Relaxed structures: Fm-3m MgO(100) on P-3m1 MgI2(0001)

5 cells of MgO(100) on 3 of MgI2(0001), with [001] along [11-20]; the film is strained by +3.2% and −0.7% in the plane and −0.4% along its normal. The learned potential PET-MAD placed the film on the substrate, for up to three pairs of terminations. DFT then relaxed up to 6 Å on each side of the interface, with the rest of the substrate held and the rest of the film rigid, and the same atoms of each slab alone.

The interface (18 I, 54 Mg and 45 O atoms), relaxed in r2SCAN+rVV10:
117
Lattice="4.1553 0 0 -2.0777 10.7959 0 0 0 50.4" pbc="T T F"
I 2.075 1.196 6.685
I -0.003 4.794 6.685
I 2.075 8.393 6.685
Mg 2.073 3.593 8.338
Mg -0.005 7.192 8.338
Mg 2.073 10.79 8.338
I -0.005 2.395 9.999
I 2.073 5.993 9.999
I -0.005 9.592 9.999
I 2.078 1.2 13.52
I 0 4.798 13.52
I 2.078 8.397 13.52
Mg 0 0 15.185
Mg 2.078 3.599 15.185
Mg 0 7.197 15.185
I 0 2.399 16.851
I 2.078 5.998 16.851
I 0 9.596 16.851
I 2.084 1.208 20.325
I -0.013 4.814 20.326
I 2.056 8.411 20.327
Mg -0.003 0.013 21.986
Mg 2.072 3.612 21.979
Mg -0.021 7.215 21.989
I 0.019 2.415 23.65
I 2.063 6.018 23.658
I -0.034 9.609 23.662
O 1.313 0.423 27.026
O 3.385 2.578 27.044
O 1.311 4.73 27.029
O -0.759 6.894 27.025
O 1.32 9.055 27.027
Mg 3.391 0.419 27.069
Mg 1.311 2.577 27.071
Mg -0.765 4.734 27.07
Mg 1.316 6.894 27.059
Mg -0.761 9.054 27.056
Mg 1.314 0.417 29.131
O 3.391 0.416 29.14
O 1.312 2.576 29.145
Mg 3.389 2.577 29.135
O -0.765 4.738 29.142
Mg 1.313 4.736 29.132
Mg -0.762 6.897 29.128
O 1.316 6.895 29.137
O -0.761 9.055 29.137
Mg 1.316 9.053 29.127
O 1.314 0.417 31.224
Mg 3.392 0.416 31.221
Mg 1.313 2.577 31.223
O 3.391 2.577 31.226
Mg -0.764 4.737 31.222
O 1.314 4.737 31.224
O -0.763 6.896 31.223
Mg 1.315 6.896 31.22
Mg -0.763 9.054 31.22
O 1.315 9.054 31.223
Mg 1.314 0.418 33.309
O 3.392 0.418 33.309
O 1.314 2.577 33.309
Mg 3.392 2.577 33.309
O -0.763 4.736 33.309
Mg 1.314 4.736 33.309
Mg -0.763 6.895 33.309
O 1.314 6.895 33.309
O -0.763 9.054 33.309
Mg 1.314 9.054 33.309
O 1.314 0.418 35.393
Mg 3.392 0.418 35.393
Mg 1.314 2.577 35.393
O 3.392 2.577 35.393
Mg -0.763 4.736 35.393
O 1.314 4.736 35.393
O -0.763 6.895 35.393
Mg 1.314 6.895 35.393
Mg -0.763 9.054 35.393
O 1.314 9.054 35.393
Mg 1.314 0.418 37.477
O 3.392 0.418 37.477
O 1.314 2.577 37.477
Mg 3.392 2.577 37.477
O -0.763 4.736 37.477
Mg 1.314 4.736 37.477
Mg -0.763 6.895 37.477
O 1.314 6.895 37.477
O -0.763 9.054 37.477
Mg 1.314 9.054 37.477
O 1.313 0.416 39.547
O 3.39 2.575 39.547
O 1.313 4.734 39.547
O -0.765 6.894 39.547
O 1.313 9.053 39.547
Mg 3.391 0.416 39.563
Mg 1.313 2.576 39.563
Mg -0.765 4.735 39.563
Mg 1.313 6.894 39.563
Mg -0.765 9.053 39.563
Mg 1.313 0.417 41.647
O 3.39 0.415 41.628
O 1.312 2.574 41.628
Mg 3.39 2.576 41.647
O -0.766 4.733 41.628
Mg 1.313 4.736 41.647
Mg -0.765 6.895 41.647
O 1.312 6.892 41.628
O -0.766 9.051 41.628
Mg 1.313 9.054 41.647
O 1.313 0.414 43.741
Mg 3.391 0.415 43.721
Mg 1.313 2.574 43.721
O 3.391 2.574 43.741
Mg -0.764 4.733 43.721
O 1.313 4.733 43.741
O -0.764 6.892 43.741
Mg 1.313 6.892 43.721
Mg -0.764 9.051 43.721
O 1.313 9.051 43.741

The strained slab of Fm-3m MgO(100) alone (45 Mg and 45 O atoms), relaxed in r2SCAN+rVV10:
90
Lattice="4.1553 0 0 -2.0777 10.7959 0 0 0 30.24" pbc="T T F"
O 1.315 0.42 6.751
Mg 3.393 0.42 6.794
Mg 1.315 2.579 6.794
O 3.393 2.579 6.751
Mg -0.762 4.738 6.794
O 1.315 4.738 6.751
O -0.762 6.897 6.751
Mg 1.315 6.897 6.794
Mg -0.762 9.056 6.794
O 1.315 9.056 6.751
Mg 1.315 0.42 8.858
O 3.393 0.42 8.866
O 1.315 2.579 8.866
Mg 3.393 2.579 8.858
O -0.762 4.738 8.866
Mg 1.315 4.738 8.858
Mg -0.762 6.897 8.858
O 1.315 6.897 8.866
O -0.762 9.056 8.866
Mg 1.315 9.056 8.858
O 1.315 0.42 10.949
Mg 3.393 0.42 10.95
Mg 1.315 2.579 10.95
O 3.393 2.579 10.949
Mg -0.762 4.738 10.95
O 1.315 4.738 10.949
O -0.762 6.897 10.949
Mg 1.315 6.897 10.95
Mg -0.762 9.057 10.95
O 1.315 9.057 10.949
Mg 1.315 0.42 13.036
O 3.393 0.42 13.036
O 1.315 2.579 13.036
Mg 3.393 2.579 13.036
O -0.762 4.739 13.036
Mg 1.316 4.739 13.036
Mg -0.762 6.898 13.036
O 1.315 6.898 13.036
O -0.762 9.057 13.036
Mg 1.315 9.057 13.036
O 1.315 0.42 15.12
Mg 3.393 0.42 15.12
Mg 1.315 2.579 15.12
O 3.393 2.579 15.12
Mg -0.762 4.739 15.12
O 1.316 4.739 15.12
O -0.762 6.898 15.12
Mg 1.315 6.898 15.12
Mg -0.762 9.057 15.12
O 1.315 9.057 15.12
Mg 1.315 0.42 17.204
O 3.393 0.42 17.204
O 1.315 2.579 17.204
Mg 3.393 2.579 17.204
O -0.762 4.739 17.204
Mg 1.316 4.739 17.204
Mg -0.762 6.898 17.204
O 1.315 6.898 17.204
O -0.762 9.057 17.204
Mg 1.315 9.057 17.204
O 1.314 0.419 19.274
Mg 3.392 0.419 19.29
Mg 1.314 2.578 19.29
O 3.392 2.578 19.274
Mg -0.763 4.737 19.29
O 1.314 4.737 19.274
O -0.764 6.896 19.274
Mg 1.314 6.896 19.29
Mg -0.763 9.056 19.29
O 1.314 9.055 19.274
Mg 1.314 0.42 21.374
O 3.391 0.417 21.355
O 1.313 2.576 21.355
Mg 3.392 2.579 21.374
O -0.764 4.736 21.355
Mg 1.314 4.738 21.374
Mg -0.764 6.897 21.374
O 1.313 6.895 21.355
O -0.764 9.054 21.355
Mg 1.314 9.056 21.374
Mg 3.392 0.417 23.448
Mg 1.315 2.576 23.448
Mg -0.763 4.736 23.448
Mg 1.315 6.895 23.448
Mg -0.763 9.054 23.448
O 1.315 0.417 23.468
O 3.392 2.576 23.468
O 1.315 4.735 23.468
O -0.763 6.894 23.468
O 1.315 9.054 23.468
